Relaxed point defects in Al8SbP7 (P3m1)

Each is one defect in a periodic cell, named by the atoms that it adds and removes. Nearby atoms may have rearranged, and its site needn't be the most stable one. Unless it was free, the lattice is the bulk crystal's, which may come from another functional.

One interstitial P atom (Al24P22Sb3, charge -3), relaxed in r2SCAN:
49
Lattice="7.8533 0 -6.4472 -3.9267 6.8012 -6.4472 3.9267 6.8012 6.4472" pbc="T T T"
Sb 3.848 6.751 -10.568
P 1.876 5.618 -7.363
P 5.908 5.616 -7.286
P 3.881 9.08 -7.277
Al 3.87 6.773 -6.746
Al -0.02 6.822 -6.497
Al 5.89 3.386 -6.412
Al 7.828 6.799 -6.409
Al 5.771 10.232 -6.195
Al 2.034 10.276 -6.188
P 3.916 11.326 -4.854
P 2.01 3.516 -4.069
P -0.105 6.762 -4.069
Sb 3.932 6.919 -4.12
P 5.904 3.541 -4.025
P 7.971 6.769 -4.02
P 1.594 9.995 -3.856
P 6.263 10.014 -3.863
Al 3.928 9.439 -3.357
Al 2.289 12.29 -3.357
Al 5.581 12.292 -3.36
Al 0.12 2.398 -3.231
Al 7.761 2.384 -3.182
Al -1.893 5.523 -3.227
Al 9.786 5.537 -3.185
Al 1.815 5.695 -3.227
Al 6.046 5.718 -3.182
Al 3.954 2.562 -3.096
Al -0.253 8.925 -3.088
Al 8.118 8.945 -3.093
P 3.924 9.146 -0.917
P 2.034 12.411 -0.918
P 0.02 2.314 -0.843
P 9.818 5.627 -0.836
P 1.894 5.658 -0.838
P 5.911 5.684 -0.834
P 3.959 2.359 -0.714
P -0.116 9.044 -0.704
P 7.917 8.985 -0.712
Al 3.921 6.844 -0.304
Al 1.941 10.166 -0.053
Al 5.919 10.191 -0.051
Al 1.966 3.402 0.033
Al 7.878 6.685 0.247
Sb 4.037 6.759 2.321
P 1.862 3.344 2.424
P 2.076 10.133 2.373
P 7.879 7.226 2.578
Al 3.966 6.769 6.148

One interstitial P atom (Al24P22Sb3, charge +2, atomic moments summing to 0.5 μB), loosely relaxed in r2SCAN:
49
Lattice="7.8533 0 -6.4472 -3.9267 6.8012 -6.4472 3.9267 6.8012 6.4472" pbc="T T T"
Sb 3.729 6.688 -10.572
P 5.921 5.654 -7.282
P 3.934 9.096 -7.291
P 1.888 5.605 -7.217
Al 3.904 6.784 -6.738
Al 5.881 3.4 -6.458
Al 7.846 6.813 -6.456
Al 5.889 10.192 -6.464
Al -0.02 6.827 -6.448
P -2.011 7.91 -4.488
P 5.9 3.424 -4.066
Sb 3.889 6.805 -4.124
P 7.818 6.872 -4.065
P 2.048 10.244 -4.053
P 5.936 10.18 -4.063
P 2.009 3.336 -4.021
P 0.105 6.847 -4.038
Al 3.983 2.281 -3.178
Al 0.01 2.387 -3.183
Al 7.843 2.469 -3.185
Al -1.799 5.555 -3.176
Al 6.01 5.616 -3.199
Al 9.614 5.706 -3.156
Al 7.883 9.096 -3.181
Al 3.967 9.2 -3.182
Al 2.101 12.427 -3.178
Al 1.913 5.488 -3.134
Al 0.152 9.154 -3.148
Al 5.512 12.243 -3.063
P -0.007 2.308 -0.812
P 3.961 2.277 -0.789
P 1.906 5.633 -0.803
P 5.924 5.646 -0.834
P 9.723 5.631 -0.825
P 0.012 9.079 -0.785
P 3.933 9.103 -0.817
P 7.853 9.068 -0.791
P 1.997 12.442 -0.807
Al 3.918 6.788 -0.273
Al 1.984 3.379 -0.03
Al 5.911 3.415 -0.004
Al 7.827 6.808 0.002
Al 1.98 10.194 0.007
Al 5.892 10.159 0.037
Sb 3.908 6.756 2.343
P 2.061 3.467 2.387
P 7.858 6.85 2.405
P 1.984 10.193 2.399
Al 3.891 6.782 6.105

One interstitial P atom (Al24P22Sb3, charge -2, atomic moments summing to 0.5 μB), loosely relaxed in r2SCAN:
49
Lattice="7.8533 0 -6.4472 -3.9267 6.8012 -6.4472 3.9267 6.8012 6.4472" pbc="T T T"
Sb 3.875 6.766 -10.563
P 1.891 5.639 -7.352
P 5.916 5.619 -7.282
P 3.903 9.101 -7.261
Al 3.891 6.785 -6.728
Al -0.01 6.824 -6.484
Al 5.885 3.387 -6.421
Al 7.838 6.789 -6.414
Al 5.834 10.232 -6.275
Al 2.047 10.278 -6.217
P 3.98 11.369 -4.77
P 1.978 3.519 -4.069
P -0.093 6.753 -4.065
Sb 3.939 6.905 -4.103
P 5.869 3.492 -4.026
P 7.955 6.736 -4.027
P 1.614 10.006 -3.886
P 6.198 10.028 -3.908
Al 3.901 9.407 -3.29
Al 2.249 12.282 -3.293
Al 5.634 12.323 -3.331
Al 0.083 2.405 -3.226
Al 7.761 2.396 -3.174
Al -1.887 5.517 -3.218
Al 9.788 5.542 -3.19
Al 1.821 5.693 -3.214
Al 6.036 5.674 -3.178
Al 3.896 2.524 -3.115
Al -0.249 8.924 -3.112
Al 8.056 8.913 -3.132
P 3.928 9.143 -0.886
P 2.036 12.414 -0.888
P 0.014 2.322 -0.842
P 9.828 5.641 -0.837
P 1.909 5.655 -0.832
P 5.937 5.678 -0.819
P 7.893 9.02 -0.752
P 3.962 2.346 -0.731
P -0.085 9.036 -0.729
Al 3.933 6.832 -0.288
Al 1.968 3.401 0.027
Al 1.944 10.167 -0.037
Al 5.91 10.212 -0.042
Al 7.899 6.748 0.162
Sb 4.031 6.771 2.334
P 1.865 3.352 2.421
P 2.022 10.127 2.378
P 7.861 7.168 2.524
Al 3.972 6.789 6.157

One interstitial P atom (Al24P22Sb3, charge -4, atomic moments summing to 0.2 μB), relaxed in r2SCAN:
49
Lattice="7.8533 0 -6.4472 -3.9267 6.8012 -6.4472 3.9267 6.8012 6.4472" pbc="T T T"
Sb 3.851 6.744 -10.576
P 1.876 5.613 -7.366
P 5.902 5.609 -7.287
P 3.883 9.082 -7.28
Al 3.87 6.773 -6.753
Al -0.012 6.821 -6.495
Al 5.907 3.376 -6.414
Al 7.816 6.782 -6.407
Al 5.764 10.235 -6.193
Al 2.031 10.288 -6.174
P 3.909 11.356 -4.872
P 2.009 3.522 -4.069
P -0.108 6.758 -4.066
Sb 3.926 6.927 -4.125
P 5.919 3.545 -4.03
P 7.977 6.756 -4.019
P 3.955 0.452 -3.85
P 6.252 10.001 -3.863
P 1.585 9.996 -3.842
Al 3.92 9.456 -3.356
Al 2.302 12.297 -3.352
Al 5.572 12.297 -3.372
Al 0.115 2.406 -3.239
Al 7.769 2.381 -3.187
Al -1.889 5.517 -3.227
Al 9.803 5.534 -3.177
Al 1.81 5.702 -3.224
Al 6.033 5.727 -3.183
Al 3.967 2.589 -3.079
Al -0.252 8.925 -3.082
Al 8.1 8.934 -3.094
P 3.93 9.139 -0.917
P 2.055 12.403 -0.913
P 0.027 2.308 -0.848
P 9.823 5.628 -0.837
P 1.883 5.66 -0.839
P 5.898 5.686 -0.846
P 3.963 2.363 -0.698
P -0.124 9.032 -0.696
P 7.92 8.987 -0.714
Al 3.925 6.831 -0.317
Al 1.943 10.152 -0.064
Al 5.917 10.183 -0.053
Al 1.963 3.407 0.036
Al 7.871 6.685 0.255
Sb 4.043 6.759 2.322
P 1.865 3.344 2.428
P 2.062 10.129 2.372
Al 3.975 6.753 6.131

One interstitial Sb atom (Al24P21Sb4, charge +1), loosely relaxed in r2SCAN:
49
Lattice="7.8533 0 -6.4472 -3.9267 6.8012 -6.4472 3.9267 6.8012 6.4472" pbc="T T T"
Sb 3.989 6.841 -10.44
Sb 4.351 5.245 -8.069
P 6.793 5.153 -7.562
P 1.539 5.635 -7.255
P 3.81 9.224 -7.255
Al 3.359 7.048 -6.58
Al -0.24 6.878 -6.46
Al 6.013 3.17 -6.414
Al 5.832 10.17 -6.402
P 5.874 3.4 -4.055
Sb 3.963 6.803 -4.104
P 0.118 6.956 -4.118
P 1.933 3.444 -4.004
P 7.871 6.888 -4.02
P 1.94 10.222 -4.032
P 5.884 10.24 -4.025
Al -1.48 5.469 -3.449
Al 3.89 2.326 -3.202
Al 7.843 2.493 -3.155
Al 1.86 5.641 -3.164
Al 6.071 5.608 -3.246
Al 9.69 5.65 -3.175
Al -0.029 9.15 -3.186
Al 3.915 9.223 -3.212
Al 2.076 12.398 -3.164
Al 5.652 12.437 -3.198
Al 0.01 2.39 -3.127
Al 7.838 9.161 -3.142
P 5.917 5.661 -0.869
P 3.906 9.067 -0.853
P 0.074 2.079 -0.757
P 3.863 2.31 -0.808
P 9.688 5.6 -0.79
P 1.992 5.659 -0.806
P -0.073 9.05 -0.802
P 1.911 12.329 -0.8
P 7.815 9.049 -0.735
Al 3.964 6.793 -0.24
Al -0.048 13.396 -0.242
Al 1.923 3.408 0.027
Al 5.795 3.476 0.027
Al 0.114 6.846 0.049
Al 7.792 6.777 0.043
Al 1.943 10.082 -0.031
Al 5.786 10.198 0.056
P 1.985 10.09 2.333
P 1.952 3.454 2.425
Sb 3.948 6.807 2.366
P 7.794 6.876 2.421

One interstitial Sb atom (Al24P21Sb4, charge +3), loosely relaxed in r2SCAN:
49
Lattice="7.8533 0 -6.4472 -3.9267 6.8012 -6.4472 3.9267 6.8012 6.4472" pbc="T T T"
Sb 3.765 6.696 -10.45
P 2.013 5.553 -7.285
P 5.965 5.64 -7.245
P 3.921 9.087 -7.249
Al 3.968 6.785 -6.708
Al 0.188 6.75 -6.524
Al 5.875 3.405 -6.392
Al 7.831 6.852 -6.418
Al 5.876 10.149 -6.426
Al 1.999 10.236 -6.401
Sb -2.065 7.886 -5.287
Sb 3.908 6.804 -4.112
P 2.002 3.355 -4.006
P 5.895 3.429 -4.02
P 0.054 6.854 -4.039
P 7.804 6.862 -4.039
P 5.936 10.14 -4.045
P 2.04 10.239 -4.008
Al 3.975 2.29 -3.181
Al 0.028 2.382 -3.184
Al 1.902 5.533 -3.187
Al 5.999 5.623 -3.166
Al 9.595 5.678 -3.171
Al 3.963 9.188 -3.16
Al 2.079 12.436 -3.178
Al 7.817 2.455 -3.136
Al -1.81 5.536 -3.134
Al 7.883 9.077 -3.146
Al 0.135 9.154 -3.132
Al 5.523 12.223 -3.136
P 1.904 5.768 -0.85
P 0.005 2.307 -0.777
P 3.974 2.294 -0.777
P 9.628 5.564 -0.827
P 5.9 5.655 -0.803
P 7.878 9.05 -0.759
P 0.011 9.102 -0.766
P 3.943 9.134 -0.795
P 2.006 12.44 -0.78
Al 3.934 6.835 -0.24
Al 2.016 3.596 -0.083
Al 7.791 6.807 0.042
Al 5.919 10.137 0.053
Al 1.984 10.176 0.068
P 2.033 3.438 2.405
Sb 3.882 6.766 2.379
P 7.84 6.848 2.437
P 1.982 10.178 2.45
Al 3.749 6.69 6.047

One interstitial Sb atom (Al24P21Sb4, charge -1), loosely relaxed in r2SCAN:
49
Lattice="7.8533 0 -6.4472 -3.9267 6.8012 -6.4472 3.9267 6.8012 6.4472" pbc="T T T"
Sb 3.943 6.847 -10.517
P 5.964 5.682 -7.275
P 2.129 5.865 -7.203
P 3.871 9.256 -7.244
Al 4.085 6.987 -6.681
Al 5.959 3.454 -6.414
Al -0.012 6.7 -6.385
Al 5.797 10.313 -6.419
Al 2.507 3.683 -6.205
Sb 4.021 6.846 -4.093
P 5.951 10.238 -4.065
P 5.924 3.436 -4.009
P 0.069 6.814 -3.992
P 7.908 6.866 -4.025
P 1.918 10.242 -4.048
P 2.12 3.459 -3.902
Al 0.059 2.477 -3.246
Al 7.891 2.457 -3.158
Al -1.801 5.623 -3.204
Al 6.083 5.64 -3.169
Al 9.741 5.643 -3.198
Al 0.025 9.074 -3.152
Al 7.882 9.12 -3.184
Al 3.906 9.27 -3.244
Al 4.008 2.27 -3.1
Al 1.932 5.668 -3.089
Al 2.143 12.382 -3.078
Al 5.812 12.387 -3.113
P 2.772 8.378 -1.178
P -0.022 2.342 -0.862
Sb 4.24 10.427 -0.926
P 5.908 5.669 -0.804
P 9.7 5.715 -0.822
P -0.244 9.102 -0.779
P 7.995 9.076 -0.763
P 3.908 2.203 -0.723
P 1.836 5.478 -0.741
P 1.822 12.526 -0.74
Al 3.829 6.623 -0.182
Al 5.809 3.435 0.038
Al 0.02 6.843 0.021
Al 1.722 10.2 0.042
Al 1.93 3.281 0.053
Al 7.814 6.826 0.091
P 2.002 3.416 2.438
Sb 4.016 6.842 2.393
P 1.974 10.217 2.412
P 7.895 6.823 2.495
Al 3.801 6.9 6.21

One interstitial Sb atom (Al24P21Sb4, charge -3), relaxed in r2SCAN:
49
Lattice="7.8533 0 -6.4472 -3.9267 6.8012 -6.4472 3.9267 6.8012 6.4472" pbc="T T T"
Sb 3.876 6.765 -10.578
P 1.877 5.629 -7.319
P 5.914 5.621 -7.288
P 3.872 9.074 -7.292
Al 3.882 6.788 -6.761
Al -0.034 6.814 -6.485
Al 5.904 3.405 -6.406
Al 7.836 6.778 -6.4
Al 1.89 10.204 -6.238
Al 5.898 10.157 -6.25
Sb 3.904 11.32 -4.914
P 2.011 3.528 -4.073
P -0.112 6.749 -4.073
Sb 3.926 6.891 -4.14
P 5.911 3.565 -4.028
P 7.986 6.764 -4.018
P 3.966 0.472 -3.861
P 6.309 9.995 -3.853
P 1.542 9.968 -3.845
Al 3.924 9.34 -3.256
Al 5.669 12.336 -3.263
Al 0.133 2.405 -3.232
Al 7.745 2.382 -3.185
Al -1.891 5.513 -3.227
Al 9.798 5.531 -3.193
Al 1.808 5.698 -3.228
Al 6.048 5.739 -3.188
Al 2.206 12.339 -3.249
Al 3.958 2.6 -3.118
Al -0.292 8.898 -3.106
Al 8.159 8.938 -3.112
P 9.831 5.626 -0.853
P 5.902 5.695 -0.854
P 3.934 9.136 -0.871
P 2.018 12.403 -0.87
P 0.011 2.319 -0.848
P 1.895 5.649 -0.839
P 3.893 2.329 -0.743
P -0.068 9.004 -0.729
P 7.926 9.045 -0.735
Al 3.926 6.827 -0.314
Al 1.941 3.404 0.041
Al 1.95 10.154 -0.043
Al 5.923 10.202 -0.04
Al 7.886 6.827 0.19
Sb 4.018 6.778 2.308
P 1.842 3.339 2.422
P 2.098 10.133 2.368
Al 3.949 6.777 6.142

One interstitial Sb atom (Al24P21Sb4, charge +2, atomic moments summing to 0.5 μB), relaxed in r2SCAN:
49
Lattice="7.8533 0 -6.4472 -3.9267 6.8012 -6.4472 3.9267 6.8012 6.4472" pbc="T T T"
Sb 3.996 6.844 -10.48
Sb 4.193 5.101 -8.18
P 6.57 5.284 -7.454
P 1.583 5.604 -7.29
P 3.833 9.209 -7.255
Al 3.371 7.06 -6.546
Al 6.008 3.184 -6.387
Al -0.191 6.912 -6.44
Al 5.849 10.171 -6.399
Sb 3.985 6.797 -4.092
P 0.148 6.955 -4.104
P 1.941 3.435 -4.007
P 5.881 3.385 -4.037
P 7.883 6.861 -4.018
P 1.952 10.228 -4.03
P 5.891 10.223 -4.024
Al -1.495 5.528 -3.422
Al 5.629 12.443 -3.272
Al 3.896 2.328 -3.195
Al 7.855 2.481 -3.152
Al 1.881 5.627 -3.171
Al 6.083 5.587 -3.237
Al 9.7 5.623 -3.169
Al 7.839 9.102 -3.161
Al -0.006 9.156 -3.179
Al 3.915 9.226 -3.203
Al 2.083 12.404 -3.173
Al 0.017 2.376 -3.147
P 5.911 5.662 -0.87
P 0.068 2.129 -0.773
P 3.883 2.324 -0.805
P 1.945 5.638 -0.812
P 9.705 5.598 -0.79
P -0.05 9.075 -0.794
P 3.89 9.055 -0.843
P 1.969 12.36 -0.801
P 7.826 9.048 -0.743
Al 3.934 6.773 -0.245
Al 1.933 3.4 0.04
Al 5.813 3.48 0.033
Al 7.801 6.768 0.031
Al 1.952 10.116 -0.009
Al 0.12 6.88 0.064
Al 5.781 10.144 0.067
P 1.965 3.432 2.43
Sb 3.938 6.796 2.36
P 7.78 6.892 2.402
P 1.985 10.129 2.367
Al 3.897 6.631 6.163

One interstitial Sb atom (Al24P21Sb4, charge -2, atomic moments summing to 0.5 μB), relaxed in r2SCAN:
49
Lattice="7.8533 0 -6.4472 -3.9267 6.8012 -6.4472 3.9267 6.8012 6.4472" pbc="T T T"
Sb 3.893 6.782 -10.558
P 5.915 5.634 -7.278
P 1.892 5.65 -7.306
P 3.886 9.116 -7.258
Al 3.895 6.812 -6.732
Al 1.992 3.42 -6.478
Al -0.027 6.811 -6.477
Al 5.904 3.414 -6.408
Al 7.846 6.774 -6.405
Al 1.885 10.237 -6.28
Al 5.925 10.195 -6.292
Sb 3.912 11.379 -4.879
P 1.999 3.51 -4.07
P -0.096 6.719 -4.071
Sb 3.926 6.892 -4.115
P 5.896 3.515 -4.024
P 7.971 6.729 -4.025
P 1.572 9.966 -3.878
P 6.258 9.991 -3.882
Al 0.104 2.41 -3.226
Al 7.767 2.402 -3.163
Al -1.888 5.509 -3.213
Al 9.801 5.529 -3.199
Al 1.821 5.678 -3.216
Al 6.035 5.7 -3.197
Al 3.917 9.33 -3.199
Al 2.147 12.305 -3.216
Al 5.723 12.324 -3.238
Al 3.93 2.534 -3.146
Al -0.264 8.869 -3.119
Al 8.115 8.905 -3.145
P 5.909 5.704 -0.855
P 9.836 5.651 -0.853
P 0.006 2.331 -0.844
P 3.898 2.311 -0.768
P 1.907 5.645 -0.834
P 3.932 9.146 -0.837
P 7.913 9.089 -0.774
P 2.013 12.409 -0.848
P -0.055 9.006 -0.74
Al 3.925 6.83 -0.3
Al 1.948 3.401 0.036
Al 1.942 10.161 -0.025
Al 7.892 6.88 0.087
Sb 4.012 6.787 2.317
P 1.873 3.335 2.424
P 2.056 10.13 2.378
P 7.887 7.189 2.517
Al 3.955 6.803 6.162

One interstitial Sb atom (Al24P21Sb4, charge -4, atomic moments summing to 0.2 μB), relaxed in r2SCAN:
49
Lattice="7.8533 0 -6.4472 -3.9267 6.8012 -6.4472 3.9267 6.8012 6.4472" pbc="T T T"
Sb 3.889 6.756 -10.575
P 1.879 5.624 -7.323
P 5.916 5.618 -7.296
P 3.851 9.084 -7.295
Al 3.879 6.798 -6.78
Al -0.029 6.817 -6.491
Al 5.934 3.409 -6.401
Al 7.831 6.759 -6.409
Al 1.878 10.22 -6.22
Al 5.883 10.153 -6.245
Sb 3.897 11.331 -4.908
Sb 3.927 6.89 -4.156
P 2.013 3.528 -4.077
P -0.107 6.742 -4.075
P 5.921 3.578 -4.029
P 7.994 6.757 -4.029
P 3.966 0.489 -3.846
P 1.535 9.958 -3.817
P 6.306 9.987 -3.846
Al 3.922 9.333 -3.26
Al 5.674 12.34 -3.271
Al 0.133 2.416 -3.233
Al 7.743 2.38 -3.186
Al -1.868 5.498 -3.229
Al 9.803 5.531 -3.188
Al 1.807 5.697 -3.229
Al 6.045 5.761 -3.187
Al 2.206 12.336 -3.238
Al 3.965 2.62 -3.107
Al -0.3 8.889 -3.102
Al 8.15 8.927 -3.114
P 0.014 2.309 -0.85
P 5.898 5.716 -0.863
P 3.94 9.134 -0.875
P 2.026 12.389 -0.86
P 9.824 5.627 -0.848
P 1.894 5.652 -0.844
P 3.885 2.34 -0.731
P -0.082 8.996 -0.728
P 7.943 9.048 -0.735
Al 3.935 6.831 -0.325
Al 1.941 10.139 -0.056
Al 1.923 3.414 0.044
Al 5.933 10.192 -0.045
Al 7.877 6.832 0.199
Sb 4.026 6.778 2.31
P 1.834 3.343 2.424
P 2.092 10.124 2.359
Al 3.954 6.759 6.135

One interstitial Al atom (Al25P21Sb3, charge +3), loosely relaxed in r2SCAN:
49
Lattice="7.8533 0 -6.4472 -3.9267 6.8012 -6.4472 3.9267 6.8012 6.4472" pbc="T T T"
Sb 3.915 6.786 -10.517
P 2.036 5.596 -7.304
P 5.976 5.634 -7.24
P 3.925 9.116 -7.245
Al 3.992 6.812 -6.697
Al 0.163 6.725 -6.532
Al 2.008 3.36 -6.413
Al 5.886 3.394 -6.378
Al 7.846 6.843 -6.408
Al 1.98 10.223 -6.379
Al 5.893 10.18 -6.418
Al -1.908 7.979 -5.215
Sb 3.937 6.834 -4.104
P -0.027 6.901 -4.076
P 1.987 3.39 -4.017
P 5.877 3.414 -3.992
P 7.84 6.828 -4.027
P 2.029 10.239 -3.996
P 5.96 10.176 -4.037
Al 3.934 2.28 -3.171
Al 0.033 2.393 -3.168
Al 1.897 5.585 -3.225
Al 6.011 5.614 -3.162
Al 9.673 5.657 -3.189
Al 7.896 9.069 -3.156
Al 3.981 9.227 -3.162
Al 5.677 12.317 -3.194
Al 2.124 12.438 -3.169
Al 7.819 2.449 -3.137
Al -1.809 5.55 -3.133
Al 0.131 9.152 -3.116
P 1.921 5.764 -0.866
P 0.039 2.308 -0.76
P 5.923 5.639 -0.801
P 9.729 5.604 -0.827
P 0.02 9.101 -0.752
P 7.889 9.05 -0.766
P 3.954 9.151 -0.8
P 2.039 12.47 -0.767
P 3.9 2.256 -0.72
Al 3.962 6.846 -0.249
Al 1.966 3.583 -0.086
Al 7.834 6.801 0.027
Al 1.997 10.195 0.071
P 2.022 3.343 2.373
Sb 3.937 6.78 2.369
P 7.883 6.848 2.427
P 1.99 10.188 2.456
Al 3.869 6.748 6.102

One interstitial Al atom (Al25P21Sb3, charge +1), loosely relaxed in r2SCAN:
49
Lattice="7.8533 0 -6.4472 -3.9267 6.8012 -6.4472 3.9267 6.8012 6.4472" pbc="T T T"
Sb 3.94 6.781 -10.512
Al 5.888 7.907 -8.546
P 5.932 5.635 -7.275
P 3.943 9.088 -7.286
P 1.887 5.587 -7.243
Al 3.86 6.739 -6.645
Al 5.881 3.349 -6.425
Al 0.005 6.786 -6.406
Al 1.965 10.214 -6.425
Al 5.909 10.218 -6.387
Sb 3.938 6.812 -4.06
P 1.994 3.379 -4.008
P 5.831 3.433 -4.042
P 0.031 6.821 -4.008
P 7.883 6.8 -4.01
P 2.062 10.238 -4.044
P 5.962 10.187 -4.01
Al 7.782 2.467 -3.254
Al 3.937 2.265 -3.159
Al 0.045 2.375 -3.156
Al -1.793 5.479 -3.245
Al 1.86 5.574 -3.169
Al 6.034 5.611 -3.179
Al 9.72 5.58 -3.165
Al 7.885 9.043 -3.17
Al 0.144 9.121 -3.227
Al 3.99 9.222 -3.174
Al 2.151 12.414 -3.161
Al 5.767 12.376 -3.158
P 3.946 2.25 -0.757
P 0.003 2.291 -0.786
P 1.934 5.61 -0.803
P 5.942 5.632 -0.814
P 9.769 5.63 -0.797
P 0.022 9.05 -0.785
P 7.852 9.046 -0.776
P 3.944 9.083 -0.812
P 2.02 12.427 -0.791
Al 3.934 6.774 -0.229
Al 1.977 3.374 0.034
Al 7.855 6.789 0.043
Al 2.018 10.189 0.041
Al 5.889 10.155 0.048
Al 0.047 6.761 0.059
P 2.013 3.37 2.443
Sb 3.965 6.767 2.382
P 7.895 6.833 2.437
P 1.995 10.107 2.422
Al 3.934 6.774 6.197

One interstitial Al atom (Al25P21Sb3, charge +2, atomic moments summing to 0.4 μB), loosely relaxed in r2SCAN:
49
Lattice="7.8533 0 -6.4472 -3.9267 6.8012 -6.4472 3.9267 6.8012 6.4472" pbc="T T T"
Sb 3.868 6.759 -10.493
P 1.996 5.602 -7.273
P 3.942 9.113 -7.254
P 5.967 5.647 -7.249
Al 3.97 6.805 -6.7
Al 0.116 6.768 -6.516
Al 1.999 3.37 -6.406
Al 5.897 3.404 -6.407
Al 7.855 6.836 -6.418
Al 1.997 10.227 -6.412
Al 5.898 10.19 -6.422
Al -1.941 7.958 -5.158
Sb 3.933 6.824 -4.1
P 0.003 6.874 -4.057
P 2.001 3.387 -4.011
P 5.898 3.426 -4.022
P 7.852 6.84 -4.032
P 2.031 10.234 -4.018
P 5.951 10.178 -4.035
Al 3.966 2.292 -3.176
Al 0.031 2.4 -3.17
Al 7.832 2.446 -3.152
Al 1.887 5.583 -3.2
Al 6.022 5.622 -3.172
Al 9.672 5.647 -3.178
Al 7.895 9.076 -3.159
Al 3.977 9.22 -3.166
Al 5.664 12.316 -3.161
Al 2.115 12.427 -3.167
Al -1.811 5.556 -3.147
Al 0.125 9.145 -3.134
P 0.028 2.315 -0.776
P 3.952 2.284 -0.759
P 9.735 5.615 -0.82
P 1.926 5.732 -0.844
P 5.935 5.654 -0.807
P 0.02 9.096 -0.763
P 3.955 9.137 -0.8
P 7.884 9.059 -0.765
P 2.028 12.456 -0.779
Al 3.954 6.83 -0.244
Al 1.992 3.527 -0.075
Al 7.844 6.804 0.033
Al 1.997 10.198 0.048
P 2.023 3.379 2.388
Sb 3.934 6.785 2.37
P 7.872 6.846 2.433
P 1.99 10.19 2.437
Al 3.878 6.761 6.14

Sb in place of one Al atom (Al47P42Sb7, charge +2), loosely relaxed in r2SCAN:
96
Lattice="0 0 12.8945 11.78 6.8012 0 0 13.6023 0" pbc="T T T"
Al 1.975 3.407 0.03
Al 5.892 3.401 0.034
Al 0.002 6.8 0.033
Al 7.844 6.807 0.029
Al 1.965 10.19 0.029
Al 5.89 10.203 0.033
Al 9.808 10.208 0.029
Al 3.939 13.609 0.029
Al 9.818 16.991 0.029
P 1.99 3.4 2.427
P 5.877 3.393 2.428
P 0 6.818 2.428
Sb 3.927 6.801 2.377
P 7.841 6.824 2.426
Sb 11.779 6.8 2.393
P 1.95 10.182 2.426
P 5.904 10.193 2.428
P 9.793 10.201 2.427
P 3.938 13.624 2.427
Sb 7.853 13.602 2.378
P 9.83 16.982 2.426
Al 0 2.433 3.199
Al 9.668 5.583 3.2
Al 2.106 12.385 3.2
Al 3.933 2.27 3.263
Al 1.83 5.598 3.262
Al 6.014 5.588 3.263
Al 7.846 9.072 3.263
Al 3.931 9.216 3.263
Al 5.763 12.388 3.262
Al 9.946 12.4 3.263
Al 11.778 15.862 3.263
Al 7.845 16.017 3.263
P 0.004 2.432 5.614
P 1.913 5.642 5.637
P 5.933 5.635 5.636
P 3.932 9.122 5.636
P 2.108 12.388 5.615
P 5.844 12.437 5.637
P 9.866 12.445 5.636
P 7.848 15.922 5.637
P 9.668 19.182 5.615
P 3.939 2.274 5.673
P 0.001 9.055 5.673
P 7.844 9.073 5.674
Al 3.929 6.801 6.209
Al 7.856 13.602 6.209
Sb -0.001 13.6 6.287
Al 2.034 3.436 6.513
Al 5.9 3.405 6.495
Al 0.001 6.792 6.495
Al 7.789 6.84 6.512
Al 1.963 10.127 6.511
Al 5.884 10.205 6.494
Al 9.754 10.237 6.511
Al 3.994 13.645 6.513
Al 9.82 16.924 6.511
Sb 3.927 6.803 8.821
Sb 7.853 13.602 8.82
P 1.992 3.4 8.89
P 5.877 3.393 8.881
P 0 6.818 8.882
P 7.839 6.827 8.889
P 1.948 10.18 8.888
P 5.905 10.193 8.881
P 9.79 10.201 8.888
P 3.94 13.628 8.89
P 9.832 16.978 8.889
Sb -0.001 -0.001 9.055
Al 3.937 2.274 9.743
Al 0 2.507 9.745
Al 9.604 5.545 9.744
Al 1.833 5.607 9.732
Al 6.005 5.586 9.732
Al 7.841 9.075 9.742
Al 3.937 9.212 9.731
Al 2.171 12.349 9.747
Al 5.771 12.386 9.731
Al 9.944 12.408 9.732
Al 11.779 15.856 9.742
Al 7.84 16.011 9.732
P 0.001 2.316 12.103
P 3.928 2.269 12.133
P 1.921 5.644 12.097
P 5.932 5.641 12.096
P 9.774 5.643 12.103
P 0 9.065 12.134
P 3.928 9.118 12.096
P 7.851 9.069 12.134
P 2.006 12.445 12.105
P 5.848 12.443 12.097
P 9.86 12.445 12.097
P 7.852 15.919 12.097
Al 0.001 0 12.674
Al 3.929 6.801 12.66
Al 7.855 13.603 12.66
